Relaxed surfaces of MgZnHg2Te4 (I-42m)

Miller indices refer to the conventional cell with roughly a = 6.4 Å, c = 12.7 Å. A slab's termination, or an adsorbate's site, needn't be the most stable one. Unless it was free, the lattice is the bulk crystal's, which may come from another functional.

A (102) slab (10 Hg, 5 Mg, 20 Te and 5 Zn atoms), relaxed in r2SCAN+rVV10:
40
Lattice="6.4161 0 0 0 18.0345 0 0 0 23.5574" pbc="T T F"
Te 4.801 2.249 6.934
Te 4.884 11.121 7.028
Te 4.779 6.92 7.096
Te 4.616 15.775 7.157
Hg 6.027 4.57 7.819
Hg 6.04 13.503 7.832
Mg 6.047 18.011 7.836
Zn 6.068 9 7.901
Hg 3.473 2.249 9.392
Hg 3.424 11.266 9.407
Zn 3.317 15.754 9.431
Mg 3.317 6.753 9.456
Te 1.669 9.004 9.495
Te 1.816 17.939 9.484
Te 1.7 4.482 9.643
Te 1.787 13.588 9.568
Te 4.97 6.584 11.747
Te 4.818 15.696 11.652
Hg 0.087 17.97 11.716
Te 4.97 2.32 11.811
Zn 0.15 4.452 11.779
Hg 0.087 8.969 11.842
Mg 0.105 13.469 11.779
Te 4.818 11.243 11.905
Te 1.7 4.422 13.914
Te 1.787 13.35 13.989
Mg 3.317 2.151 14.102
Te 1.816 9 14.073
Zn 3.317 11.185 14.126
Te 1.669 17.934 14.062
Hg 3.473 6.655 14.165
Hg 3.424 15.672 14.15
Hg 6.027 4.334 15.738
Mg 6.047 8.928 15.722
Hg 6.04 13.436 15.725
Zn 6.068 17.939 15.656
Te 4.616 11.163 16.401
Te 4.779 1.984 16.462
Te 4.884 15.818 16.529
Te 4.801 6.655 16.623

A (110) slab (6 Hg, 3 Mg, 12 Te and 3 Zn atoms), relaxed in r2SCAN+rVV10 with the first 8 atoms held:
24
Lattice="7.7928 0 0 -2.5103 7.3774 0 0 0 25.7516" pbc="T T F"
Mg 0 0 11.697
Te 0.16 2.785 11.697
Zn 2.641 3.689 11.697
Te 2.697 6.328 11.697
Te 3.854 2.82 13.876
Hg 3.896 0 13.965
Hg -1.255 3.689 13.965
Te -1.298 6.509 14.055
Te -0.044 2.695 6.898
Te 2.717 6.551 6.898
Zn 7.442 0.251 7.712
Mg 2.282 3.946 7.711
Hg -1.159 3.613 9.297
Hg 1.489 7.311 9.297
Te -1.252 6.476 9.382
Te 3.917 2.776 9.575
Te 0.104 2.614 16.2
Te 2.841 6.437 16.2
Mg 2.698 3.648 16.314
Zn -2.453 7.337 16.313
Hg 3.544 0.282 17.894
Hg 6.157 3.931 17.894
Te -1.412 6.591 18.593
Te 3.765 2.884 18.761

A (001) slab (4 Hg, 2 Mg, 8 Te and 2 Zn atoms), relaxed in r2SCAN+rVV10:
16
Lattice="6.4161 0 0 0 6.4161 0 0 0 26.992" pbc="T T F"
Hg 0 3.208 8.562
Te 4.63 1.28 8.744
Te 1.786 5.136 8.744
Zn 0 0 10.316
Mg 3.208 3.208 10.305
Te 1.465 1.622 11.828
Te 4.951 4.794 11.828
Hg 3.208 0 13.285
Hg 0 3.208 13.707
Te 4.673 1.586 15.164
Te 1.743 4.83 15.164
Mg 0 0 16.687
Zn 3.208 3.208 16.676
Te 1.422 1.928 18.248
Te 4.994 4.488 18.248
Hg 3.208 0 18.43

A (101) slab (12 Hg, 6 Mg, 24 Te and 6 Zn atoms), relaxed in r2SCAN+rVV10:
48
Lattice="6.4161 0 0 0 14.2037 0 0 0 31.4925" pbc="T T F"
Te 1.221 10.611 7.481
Te 4.703 3.354 7.72
Zn 0.035 4.898 8.458
Te 4.546 13.254 8.932
Hg 3.081 9.712 9.05
Hg 6.026 1.299 9.245
Te 1.833 6.426 9.154
Mg 0.02 11.368 9.805
Mg 3.238 4.146 9.98
Te 1.649 2.042 10.927
Te 4.917 9.204 10.945
Hg 0.199 6.812 11.413
Hg 3.441 13.903 11.375
Te 1.661 11.841 12.103
Te 4.899 4.728 12.173
Zn 0.051 2.717 12.92
Zn 3.245 9.867 12.884
Te 4.893 0.697 13.58
Te 1.666 7.847 13.588
Hg 3.232 5.622 14.3
Hg 0.048 12.634 14.251
Te 1.587 3.406 14.951
Te 4.739 10.51 14.965
Mg 3.206 1.275 15.731
Mg 6.414 8.437 15.762
Te 4.795 6.307 16.542
Te 1.531 13.406 16.528
Hg 0.024 4.091 17.192
Hg 3.256 11.282 17.242
Te 4.874 1.866 17.904
Te 1.685 9.016 17.912
Zn 3.259 6.995 18.572
Zn 0.037 14.049 18.609
Te 1.691 4.985 19.32
Te 4.869 12.075 19.39
Hg 3.407 2.901 20.08
Hg 0.233 10.013 20.117
Te 1.709 0.509 20.547
Te 4.857 7.67 20.566
Mg 0.03 5.567 21.513
Mg 3.228 12.549 21.687
Hg 2.818 8.413 22.248
Te 5.041 3.286 22.338
Hg 6.289 0.001 22.443
Te 1.338 10.663 22.561
Zn 3.243 4.815 23.034
Te 1.495 6.358 23.773
Te 4.429 13.305 24.012
